Relaxed structures from a DFT study of these cases:
- an O vacancy with added S near the interface of amorphous HfO2 on amorphous InGa3Zn2O8
- an O vacancy near the interface of amorphous HfO2 on amorphous InGa3Zn2O8

They can include metastable forms and reference structures, such as a clean host or a free molecule. Learned potentials proposed many of the starting structures, and made any amorphous part.

A periodic cell (Ga30Hf40In10O159SZn20, charge +2), relaxed in r2SCAN:
260
Lattice="11 0 0 0 11 0 0 0 25.96" pbc="T T T"
Ga 0.917 4.824 0.261
O 0.665 1.322 0.361
Ga 1.881 9.322 0.553
O 4.586 5.719 0.741
O 4.351 10.994 0.664
O 0.697 7.94 0.772
O 3.542 8.453 0.917
Zn 4.814 1.895 1.006
O 10.313 5.802 0.986
In 9.742 2.461 1.083
O 7.708 9.967 1.347
Zn 7.304 0.865 1.73
O 1.894 5.515 1.73
O 7.251 5.882 1.703
Zn 7.153 7.973 1.798
In 9.812 9.876 1.833
O 1.055 10.35 1.894
Ga 1.431 1.325 2.1
Zn 5.779 4.595 2.109
Ga 4.561 9.786 2.102
O 3.194 2.046 2.174
O 6.255 2.634 2.161
Ga 0.549 6.782 2.302
O 9.147 7.818 2.292
O 0.629 3.079 2.357
O 9.354 0.897 2.473
Ga 8.946 5.589 2.544
In 3.506 6.802 2.475
O 8.914 3.716 2.572
Zn 2.707 3.858 2.725
O 5.293 8.097 2.862
O 5.803 0.076 3.014
O 1.722 7.888 3.198
O 4.308 4.956 3.399
O 3.368 10.174 3.454
O 10.62 5.806 3.59
Zn 4.079 1.018 3.69
Zn 7.586 2.851 3.657
Ga 1.51 9.715 3.694
Ga 0.235 4.085 3.899
O 1.192 0.794 4.002
O 10.346 9.695 3.987
O 8.173 6.116 4.26
In 10.11 0.855 4.5
In 9.123 7.987 4.45
Ga 6.784 10.692 4.502
O 1.969 4.309 4.575
Ga 5.522 7.935 4.708
O 7.164 8.928 4.698
O 8.044 1.037 4.937
O 3.492 6.971 4.885
O 10.31 2.984 5.04
O 6.633 3.592 5.114
Ga 3.525 5.121 5.167
O 3.727 1.928 5.284
Ga 7.22 5.243 5.52
O 1.681 9.521 5.586
O 5.879 6.471 5.715
O 5.941 0.275 6.033
In 1.923 1.188 5.976
Ga 2.816 8.194 6.049
Zn 5.102 2.889 6.149
O 4.628 8.78 6.348
O 9.781 7.972 6.419
O 10.806 0.375 6.551
Zn 0.037 9.404 6.66
Ga 7.521 1.176 6.786
Ga 10.537 3.414 6.821
O 4.123 4.535 6.837
O 10.512 5.215 7.13
Ga 4.78 10.454 7.161
O 1.159 2.646 7.266
O 7.88 5.305 7.262
Zn 5.68 7.286 7.412
O 3.082 0.118 7.488
O 9.124 2.349 7.545
O 6.333 2.36 7.611
Ga 9.086 6.706 7.559
O 2.031 7.674 7.641
O 8.333 10.821 7.843
Zn 0.931 6.096 7.878
Ga 9.963 0.686 8.257
O 7.38 7.738 8.251
In 7.712 3.668 8.614
Ga 4.196 4.732 8.717
O 0.381 10.02 8.712
O 5.78 10.496 8.703
Zn 2.03 2.51 8.924
O 4.545 6.715 8.895
Ga 7.431 9.491 8.883
Ga 2.213 10.459 8.982
O 10.21 7.083 9.083
Zn 5.46 1.541 9.226
O 3.895 2.961 9.316
O 2.332 5.589 9.252
Ga 2.81 7.509 9.381
O 3.462 9.262 9.64
O 6.003 4.659 9.671
O 9.103 4.321 9.976
Ga 10.712 8.809 10.002
O 2.086 0.88 10.118
O 9.837 1.135 10.112
O 7.164 2.164 10.154
O 0.81 3.331 10.151
O 8.895 9.354 10.16
In 6.233 6.692 10.26
Ga 9.533 6.008 10.465
O 1.328 7.917 10.587
O 6.329 8.852 10.587
Ga 1.508 4.895 10.763
Ga 4.798 9.95 10.816
O 4.908 0.777 10.953
Ga 8.213 0.947 11.03
O 8.109 6.846 11.186
Zn 6.362 3.577 11.334
Zn 0.717 0.511 11.365
In 10.241 3.117 11.432
O 10.96 5.555 11.535
In 3.52 2.173 11.559
O 2.918 4.207 11.648
Ga 7.906 8.73 11.697
O 0.052 9.699 11.837
O 5.064 6.54 11.993
O 7.837 10.623 12.248
Ga 1.047 8.187 12.535
Ga 4.128 5.131 12.612
O 4.381 9.501 12.555
O 10.544 1.314 12.683
O 7.749 1.945 12.73
O 5.064 3.452 12.767
O 2.341 1.067 12.926
S 8.143 3.562 12.874
O 2.097 6.576 12.926
O 0.602 3.688 13.177
Zn 5.514 8.046 13.225
Zn 9.86 10.489 13.186
O 10.467 7.501 13.337
O 7.431 8.243 13.404
Hf 0.267 5.615 13.679
Zn 3.137 10.388 13.682
Hf 7.06 0.535 14.192
Hf 1 2.006 14.215
O 1.866 8.802 14.193
Zn 8.756 7.293 14.417
O 3.971 5.262 14.459
O 9.463 5.402 14.603
Hf 3.003 7.094 14.78
O 8.748 10.521 14.762
O 5.266 1.649 14.861
O 4.854 7.842 15.036
O 0.402 0.194 15.219
Hf 4.979 3.65 15.168
O 10.307 2.547 15.305
O 1.388 5.857 15.324
O 5.998 10.288 15.342
O 2.413 2.743 15.438
O 7.878 1.836 15.467
Hf 8.676 3.804 15.534
O 2.995 10.605 15.612
O 6.687 4.536 15.738
Hf 9.616 0.817 16.097
O 7.919 7.487 16.261
Hf 1.258 9.608 16.297
Hf 4.606 0.428 16.426
Hf 6.184 8.596 16.475
O 2.568 7.708 16.701
O 10.863 7.918 16.68
O 4.416 3.566 17.041
O 0.427 4.112 17.125
Hf 0.952 6.224 17.268
Hf 2.226 3.151 17.375
O 8.753 4.459 17.373
O 10.253 10.318 17.45
O 6.073 1.123 17.7
Hf 7.036 5.673 17.663
O 5.452 7.105 17.659
O 4.832 9.682 17.703
Hf 9.173 8.409 17.804
O 3.479 1.494 17.907
O 9.447 1.811 17.89
O 7.505 9.612 17.869
O 2.048 9.999 18.033
O 2.459 5.072 18.173
Hf 3.657 8.061 18.504
O 1.03 1.825 18.566
Hf 5.308 2.712 18.814
Hf 10.26 3.606 18.752
O 8.266 6.819 18.774
O 6.247 4.495 18.942
O 10.826 5.763 18.921
O 1.689 7.507 19.091
Hf 10.222 0.452 19.215
Hf 6.608 10.968 19.338
Hf 2.721 0.398 19.449
O 10.178 8.405 19.562
O 7.029 2.002 19.87
O 3.903 6.53 19.888
O 4.73 0.919 20.05
O 8.914 4.433 20.056
Hf 1.827 5.646 20.086
O 3.409 9.433 20.105
O 8.535 10.742 20.111
O 0.824 3.889 20.284
O 0.826 10.798 20.291
O 4.331 3.476 20.45
Hf 9.504 6.377 20.449
O 9.934 2.068 20.466
Hf 0.929 8.764 20.617
O 6.265 9.732 20.983
O 2.449 1.651 21.134
Hf 7.774 3.229 21.27
O 0.432 6.762 21.348
Hf 4.715 5.328 21.357
O 8.183 7.643 21.357
Hf 0.616 2.284 21.547
O 6.69 4.901 21.796
O 2.667 5.525 21.898
Hf 4.454 9.022 21.906
Hf 8.234 9.582 21.855
Hf 4.304 2.002 22.038
O 10.374 9.431 21.993
O 5.384 7.17 22.125
O 2.352 8.41 22.154
O 9.144 5.525 22.368
O 6.302 2.151 22.509
O 4.276 10.946 22.527
Hf 7.318 6.626 22.934
O 8.759 2.787 22.985
O 4.316 3.963 22.965
O 0.521 3.476 23.131
O 0.513 0.923 23.232
Hf 1.68 6.77 23.187
O 7.355 8.648 23.527
O 8.772 10.738 23.522
Hf 10.76 10.153 23.814
Hf 9.694 4.38 23.929
O 3.231 1.708 24.031
O 0.364 8.19 24.016
O 4.354 8.915 24.04
Hf 7.163 2.165 24.41
O 5.891 5.913 24.471
O 3.185 6.36 24.451
O 0.369 5.775 24.56
Hf 3.977 10.855 24.573
O 6.126 0.275 24.659
Hf 1.324 2.194 24.668
O 8.618 6.405 24.657
Hf 4.204 4.461 24.872
O 1.968 10.262 24.949
O 8.104 3.851 25.147
Hf 7.566 9.96 25.175
O 5.481 2.969 25.416
Hf 4.738 7.438 25.37
O 10.738 3.485 25.54
O 2.386 3.814 25.522
Hf 10.235 7.34 25.457
O 9.677 9.4 25.572
Zn 7.279 5.442 25.822
O 8.251 1.212 25.887
O 6.408 8.344 25.951

A periodic cell (Ga30Hf40In10O159SZn20), relaxed in r2SCAN:
260
Lattice="11 0 0 0 11 0 0 0 25.96" pbc="T T T"
Ga 0.923 4.832 0.202
O 0.674 1.323 0.373
Ga 1.857 9.338 0.553
O 4.566 5.724 0.737
O 4.321 10.983 0.658
O 0.605 8.014 0.807
O 10.313 5.816 0.95
O 3.503 8.447 0.907
Zn 4.803 1.883 0.998
In 9.773 2.45 1.105
O 7.714 9.955 1.317
Zn 7.315 0.852 1.712
O 1.873 5.503 1.691
O 7.222 5.857 1.705
Zn 7.118 7.962 1.796
In 9.805 9.822 1.827
O 1.058 10.354 1.921
Ga 1.427 1.296 2.126
O 6.253 2.624 2.142
Zn 5.742 4.575 2.084
Ga 4.535 9.775 2.094
O 3.184 2.026 2.175
Ga 0.536 6.764 2.278
O 9.074 7.779 2.331
O 0.614 3.042 2.382
O 9.359 0.865 2.47
In 3.495 6.772 2.466
O 8.925 3.719 2.583
Ga 8.919 5.604 2.551
Zn 2.664 3.836 2.716
O 5.263 8.081 2.859
O 5.789 0.064 2.977
O 1.725 7.863 3.163
O 4.268 4.915 3.385
O 3.362 10.16 3.468
Zn 7.569 2.854 3.646
O 10.607 5.794 3.568
Zn 4.06 1.001 3.713
Ga 1.51 9.682 3.716
Ga 0.18 4.064 3.904
O 1.183 0.766 4.043
O 10.311 9.658 3.974
O 8.172 6.073 4.296
In 10.086 0.808 4.507
In 9.076 7.968 4.488
Ga 6.754 10.677 4.477
O 1.919 4.282 4.566
Ga 5.472 7.914 4.715
O 7.118 8.913 4.692
O 8.008 1.024 4.918
O 3.466 6.92 4.877
O 10.296 2.945 5.059
O 6.611 3.578 5.105
O 3.674 1.994 5.248
Ga 3.481 5.073 5.163
Ga 7.206 5.215 5.562
O 1.615 9.39 5.575
O 5.865 6.449 5.713
O 5.849 0.286 5.957
In 1.877 1.302 6.005
Ga 2.756 8.092 6.079
Zn 5.065 2.901 6.151
O 4.565 8.749 6.321
O 10.783 0.364 6.546
O 9.722 7.95 6.456
Zn 0.015 9.362 6.687
Ga 7.436 1.175 6.761
Ga 10.458 3.392 6.847
O 4.06 4.517 6.84
Ga 4.711 10.443 7.106
O 10.462 5.183 7.156
O 7.867 5.248 7.303
O 3.005 0.091 7.408
O 1.083 2.664 7.368
Zn 5.585 7.251 7.409
O 6.265 2.347 7.593
O 9.047 2.347 7.57
Ga 9.03 6.687 7.609
O 1.968 7.551 7.65
O 8.269 10.79 7.74
Zn 0.871 5.974 8.024
Ga 9.881 0.647 8.213
O 7.312 7.723 8.193
O 5.732 10.508 8.617
In 7.624 3.642 8.7
Ga 4.16 4.689 8.742
O 0.346 9.918 8.664
Ga 7.363 9.484 8.827
O 4.446 6.706 8.873
Ga 2.162 10.418 8.921
Zn 1.865 2.513 9.096
O 10.146 6.95 9.149
Zn 5.408 1.541 9.235
O 3.795 2.92 9.343
O 2.268 5.494 9.363
Ga 2.746 7.458 9.403
O 5.933 4.685 9.547
O 3.43 9.228 9.534
O 9.82 1.015 10.046
Ga 10.653 8.737 9.979
O 2.041 0.796 10.09
O 7.086 2.132 10.133
O 8.848 9.346 10.057
In 6.207 6.67 10.181
O 0.63 3.256 10.396
O 8.794 4.226 10.387
O 6.274 8.867 10.51
Ga 9.473 5.928 10.622
O 1.3 7.919 10.579
Ga 4.713 9.9 10.763
O 4.908 0.705 10.943
Ga 1.484 4.786 10.927
Ga 8.2 0.978 10.993
Zn 0.513 0.521 11.136
O 8.063 6.939 11.082
In 3.69 2.208 11.593
O 10.976 5.607 11.603
Ga 7.85 8.785 11.627
Zn 7.02 3.547 11.773
O 2.979 4.183 11.759
O 10.956 9.631 11.79
In 10.071 3.131 11.87
O 5.033 6.599 11.902
O 7.834 10.637 12.2
Ga 4.346 5.079 12.546
Ga 0.99 8.178 12.546
O 4.239 9.391 12.462
O 8.13 2.079 12.57
O 10.731 1.24 12.716
O 5.313 3.48 12.698
O 2.559 1.164 13.004
O 2.021 6.6 12.953
Zn 5.512 8.079 13.148
Zn 9.827 10.49 13.116
O 0.637 3.703 13.262
O 7.403 8.306 13.346
S 8.444 4.918 13.359
O 10.447 7.494 13.48
Zn 3.156 10.394 13.644
Hf 0.268 5.633 13.785
Hf 7.18 0.779 14.11
Hf 1.13 1.963 14.219
O 1.858 8.833 14.182
Zn 8.639 7.177 14.292
O 4.161 5.324 14.383
Hf 3.061 7.113 14.729
O 8.787 10.655 14.707
O 5.365 1.783 14.846
O 4.907 7.915 14.983
Hf 5.081 3.758 15.245
O 0.503 0.226 15.276
O 10.372 2.541 15.256
O 1.68 5.714 15.286
O 6.121 10.415 15.254
O 7.966 1.972 15.479
O 2.474 2.743 15.501
O 10.18 5.506 15.564
O 3.092 10.617 15.582
Hf 8.851 3.891 15.662
O 6.753 4.606 15.893
Hf 9.692 0.846 16.079
O 7.966 7.526 16.197
Hf 1.336 9.575 16.275
Hf 4.695 0.476 16.352
Hf 6.249 8.663 16.366
O 2.617 7.779 16.62
O 10.932 7.939 16.686
Hf 0.674 6.007 16.999
O 4.461 3.652 17.098
O 0.358 3.875 17.206
Hf 2.244 3.113 17.412
O 10.313 10.308 17.434
O 8.656 4.368 17.568
O 5.502 7.182 17.6
O 4.929 9.749 17.642
O 6.136 1.183 17.674
Hf 6.979 5.698 17.746
Hf 9.215 8.412 17.748
O 7.576 9.651 17.819
O 3.566 1.516 17.895
O 9.507 1.772 17.907
O 2.326 5.091 18.032
O 2.175 9.978 18.005
Hf 3.651 8.126 18.411
O 1.136 1.685 18.623
Hf 5.328 2.724 18.818
Hf 10.203 3.57 18.84
O 8.286 6.843 18.753
O 10.812 5.756 18.894
O 6.126 4.638 19.139
O 1.721 7.603 19.144
Hf 10.278 0.397 19.202
Hf 6.643 10.971 19.27
Hf 2.764 0.389 19.414
O 10.164 8.429 19.558
O 3.908 6.494 19.71
O 7.056 2.054 19.849
Hf 1.828 5.696 19.933
O 4.783 0.936 20.032
O 3.523 9.446 20.081
O 8.544 10.765 20.102
O 8.922 4.459 20.166
O 0.862 3.88 20.259
O 0.874 10.747 20.293
O 4.247 3.427 20.408
Hf 9.511 6.411 20.445
O 9.98 2.042 20.456
Hf 0.928 8.747 20.618
O 6.286 9.743 20.93
O 2.473 1.58 21.163
Hf 4.751 5.319 21.157
Hf 7.75 3.231 21.302
O 0.418 6.75 21.334
O 8.165 7.649 21.351
Hf 0.665 2.291 21.515
O 6.682 4.891 21.837
O 2.714 5.576 21.764
Hf 8.215 9.596 21.827
Hf 4.492 9.027 21.866
Hf 4.312 1.995 22.016
O 5.373 7.152 22.028
O 10.34 9.427 21.996
O 2.378 8.414 22.129
O 9.14 5.581 22.422
O 6.315 2.142 22.52
O 4.331 10.944 22.531
O 4.309 3.959 22.895
Hf 7.284 6.631 22.922
O 8.784 2.764 22.978
O 0.54 3.466 23.118
Hf 1.709 6.753 23.102
O 0.498 0.921 23.229
O 7.261 8.676 23.482
O 8.741 10.737 23.514
Hf 10.744 10.151 23.796
Hf 9.714 4.357 23.891
O 3.234 1.697 24.025
O 0.412 8.196 23.994
O 4.336 8.9 24.029
Hf 7.17 2.176 24.422
O 3.173 6.335 24.415
O 0.372 5.772 24.511
O 5.859 5.923 24.457
Hf 3.978 10.839 24.56
O 6.129 0.284 24.699
Hf 1.328 2.169 24.663
O 8.56 6.527 24.684
Hf 4.205 4.452 24.787
O 1.96 10.28 24.951
O 8.081 3.912 25.074
Hf 7.547 9.927 25.146
O 5.477 2.976 25.405
Hf 10.251 7.333 25.4
Hf 4.698 7.428 25.366
O 10.734 3.482 25.534
O 2.387 3.811 25.478
O 9.659 9.392 25.534
Zn 7.272 5.484 25.809
O 8.27 1.268 25.901
O 6.369 8.336 25.953

A periodic cell (Ga30Hf40In10O159SZn20, charge +4), relaxed in r2SCAN:
260
Lattice="11 0 0 0 11 0 0 0 25.96" pbc="T T T"
Ga 0.909 4.904 0.207
O 0.647 1.406 0.473
Ga 1.872 9.377 0.58
O 4.431 10.956 0.658
O 4.575 5.742 0.751
O 0.646 8.028 0.805
O 3.513 8.467 0.929
Zn 4.868 1.865 0.967
O 10.311 5.858 0.975
In 9.722 2.447 1.069
O 7.75 9.947 1.351
O 1.878 5.594 1.689
O 7.285 5.877 1.72
Zn 7.332 0.833 1.775
Zn 7.184 7.968 1.791
In 9.836 9.85 1.889
Zn 5.782 4.586 2.032
O 1.048 10.367 1.965
O 3.234 1.981 2.108
Ga 4.604 9.78 2.116
Ga 1.448 1.327 2.187
O 6.26 2.635 2.167
Zn 2.735 3.857 2.348
Ga 0.512 6.834 2.314
In 3.505 6.823 2.444
O 9.18 7.834 2.39
O 9.404 0.882 2.499
O 0.839 3.147 2.56
O 8.939 3.676 2.58
Ga 8.977 5.546 2.573
O 5.354 8.096 2.833
O 5.846 0.069 3.047
O 4.212 4.795 3.304
O 1.706 7.895 3.255
O 3.406 10.194 3.466
O 10.645 5.789 3.599
Zn 4.123 1.051 3.674
Zn 7.555 2.881 3.661
Ga 1.568 9.732 3.749
O 1.22 0.773 4.085
Ga 0.379 4.154 4.054
O 10.318 9.701 4.157
O 8.212 6.063 4.311
In 10.113 0.869 4.533
In 9.097 7.958 4.533
Ga 6.763 10.648 4.564
O 3.675 6.935 4.698
Ga 5.539 7.837 4.693
O 7.143 8.883 4.801
O 8.021 1.03 4.946
O 10.387 2.985 5.109
O 1.865 4.65 5.101
Ga 3.678 5.061 5.079
O 3.706 2.103 5.177
O 6.714 3.567 5.223
Ga 7.343 5.216 5.648
O 1.723 9.432 5.633
O 5.904 6.353 5.742
Ga 2.79 8.008 5.909
In 1.976 1.321 6.011
O 5.88 0.243 6.081
Zn 5.1 2.89 6.169
O 4.576 8.696 6.308
O 9.767 7.9 6.526
Zn 10.995 9.406 6.514
O 10.882 0.446 6.612
Ga 7.473 1.227 6.753
Ga 10.499 3.29 6.915
O 3.986 4.49 6.892
Zn 1.724 5.069 7.074
Ga 4.707 10.336 7.166
O 2.095 7.059 7.305
O 1.254 2.777 7.368
O 10.799 5.035 7.37
O 8.128 5.249 7.355
Zn 5.549 7.229 7.388
O 3.088 0.201 7.467
O 6.286 2.355 7.64
Ga 9.607 6.415 7.585
O 8.335 10.769 7.635
O 9.093 2.309 7.664
Ga 9.938 0.55 8.276
O 7.041 7.701 8.507
Ga 7.481 9.451 8.596
O 0.291 9.86 8.631
In 7.699 3.645 8.725
O 5.762 10.3 8.732
Ga 4.216 4.615 8.815
O 4.467 6.596 8.841
Ga 2.092 10.426 8.845
Ga 2.69 7.231 9.065
Zn 5.463 1.453 9.217
Zn 1.775 2.467 9.178
O 3.359 9.12 9.2
O 9.92 7.017 9.343
O 3.793 2.853 9.434
O 2.411 5.278 9.402
O 5.99 4.608 9.64
Ga 10.694 8.672 9.977
O 8.764 9.42 10.018
O 1.96 0.735 10.119
O 9.856 0.908 10.121
O 7.158 2.002 10.078
In 6.147 6.657 10.218
O 1.383 7.738 10.309
O 0.432 3.281 10.366
Ga 4.571 9.831 10.47
O 8.583 4.333 10.614
Ga 1.369 4.772 10.828
Ga 9.325 6.023 10.778
O 4.889 0.563 10.878
Ga 8.245 0.883 11.04
O 5.956 8.729 11.147
Zn 0.454 0.475 11.303
In 3.67 2.099 11.461
Zn 6.785 3.425 11.515
O 7.946 7.046 11.486
Ga 7.792 8.908 11.497
O 10.888 5.577 11.672
O 4.696 6.448 11.728
O 0.238 9.496 11.748
In 9.972 3.222 11.99
Ga 1.819 8.345 12.049
O 3.474 9.281 12.057
O 2.479 3.948 12.173
O 7.781 10.563 12.317
O 8.114 2.117 12.51
O 5.114 3.424 12.482
Ga 4.035 4.962 12.49
O 0.036 1.57 12.802
Zn 5.004 8.081 12.777
O 2.042 6.658 12.874
O 2.741 1.192 13.041
O 8.895 4.827 13.441
O 10.063 7.704 13.466
S 7.427 5.475 13.627
Hf 0.207 5.988 13.718
Zn 10.367 9.611 13.651
Zn 3.053 10.415 13.671
O 0.072 3.942 13.867
Hf 1.492 2.456 13.961
Hf 7.462 0.814 14.141
O 2.043 8.71 14.24
O 4.247 5.374 14.288
Zn 8.702 7.25 14.682
O 4.992 8.022 14.687
Hf 3.139 7.056 14.765
O 8.858 10.573 14.783
O 5.718 1.861 14.876
O 7.027 4.67 14.972
O 0.353 10.515 15.023
O 8.701 2.114 15.181
Hf 5.023 3.715 15.167
O 1.593 5.789 15.232
O 6.195 10.453 15.218
O 3.06 3.076 15.35
O 10.052 5.932 15.524
O 3.128 10.746 15.562
O 0.738 1.916 15.737
Hf 9.301 4.033 15.68
Hf 10.04 0.744 16.018
Hf 1.515 9.456 16.237
Hf 4.797 0.541 16.308
O 7.888 7.672 16.277
Hf 6.169 8.742 16.384
O 2.68 7.68 16.649
O 10.946 8.046 16.762
O 10.995 4.027 16.917
Hf 0.678 6.158 17.024
O 5.421 4.023 17.051
Hf 1.92 2.961 17.152
O 8.379 4.408 17.35
O 5.41 7.181 17.514
O 10.143 10.369 17.523
O 4.843 9.792 17.558
O 6.122 1.205 17.694
O 3.584 1.821 17.774
O 9.616 1.873 17.803
Hf 9.138 8.49 17.833
Hf 6.815 5.682 17.905
O 7.433 9.636 17.917
O 2.161 4.834 17.965
O 2.195 10.057 17.982
Hf 3.638 8.129 18.483
O 1.116 1.769 18.588
Hf 5.343 2.821 18.83
O 10.735 5.746 18.82
O 8.187 6.869 18.772
Hf 10.112 3.653 18.862
O 1.672 7.554 19.048
Hf 10.207 0.502 19.223
Hf 6.602 0.026 19.329
Hf 2.74 0.503 19.352
O 6.076 4.786 19.442
O 10.128 8.395 19.583
O 3.841 6.448 19.655
O 7.008 2.132 19.854
Hf 1.807 5.654 19.919
O 4.715 0.958 19.963
O 8.775 4.506 20.038
O 3.482 9.464 20.073
O 8.514 10.815 20.12
O 0.844 10.779 20.198
O 0.718 3.927 20.276
O 4.225 3.435 20.423
Hf 9.479 6.438 20.444
O 9.915 2.134 20.455
Hf 0.92 8.773 20.589
O 6.263 9.792 20.976
O 2.407 1.636 21.144
Hf 4.75 5.325 21.196
O 0.42 6.754 21.28
Hf 7.718 3.292 21.358
O 8.166 7.668 21.376
Hf 0.609 2.337 21.577
O 2.678 5.572 21.735
Hf 4.46 9.067 21.887
Hf 8.207 9.62 21.855
Hf 4.262 2.036 22.034
O 6.651 4.899 21.977
O 5.353 7.186 22.009
O 10.362 9.465 21.971
O 2.353 8.425 22.099
O 9.13 5.518 22.346
O 6.285 2.174 22.508
O 4.276 10.988 22.528
O 4.274 3.991 22.906
Hf 7.281 6.651 22.939
O 8.771 2.793 23.005
Hf 1.703 6.763 23.092
O 0.557 3.506 23.169
O 0.483 0.966 23.266
O 7.288 8.691 23.509
O 8.756 10.757 23.515
Hf 10.747 10.171 23.791
Hf 9.693 4.41 23.933
O 0.423 8.223 23.989
O 4.319 8.935 24.033
O 3.229 1.749 24.05
Hf 7.163 2.183 24.422
O 3.183 6.357 24.398
O 0.376 5.807 24.517
O 5.87 5.955 24.485
O 8.624 6.453 24.637
Hf 3.991 10.881 24.572
O 6.136 0.305 24.652
Hf 1.327 2.195 24.721
Hf 4.202 4.481 24.803
O 1.963 10.366 25.004
O 8.107 3.884 25.149
Hf 7.56 9.964 25.174
O 5.488 3.005 25.405
Hf 10.264 7.381 25.412
Hf 4.71 7.467 25.369
O 9.667 9.408 25.533
O 10.741 3.524 25.566
O 2.398 3.839 25.572
Zn 7.297 5.493 25.816
O 8.237 1.233 25.917
O 6.391 8.355 25.952
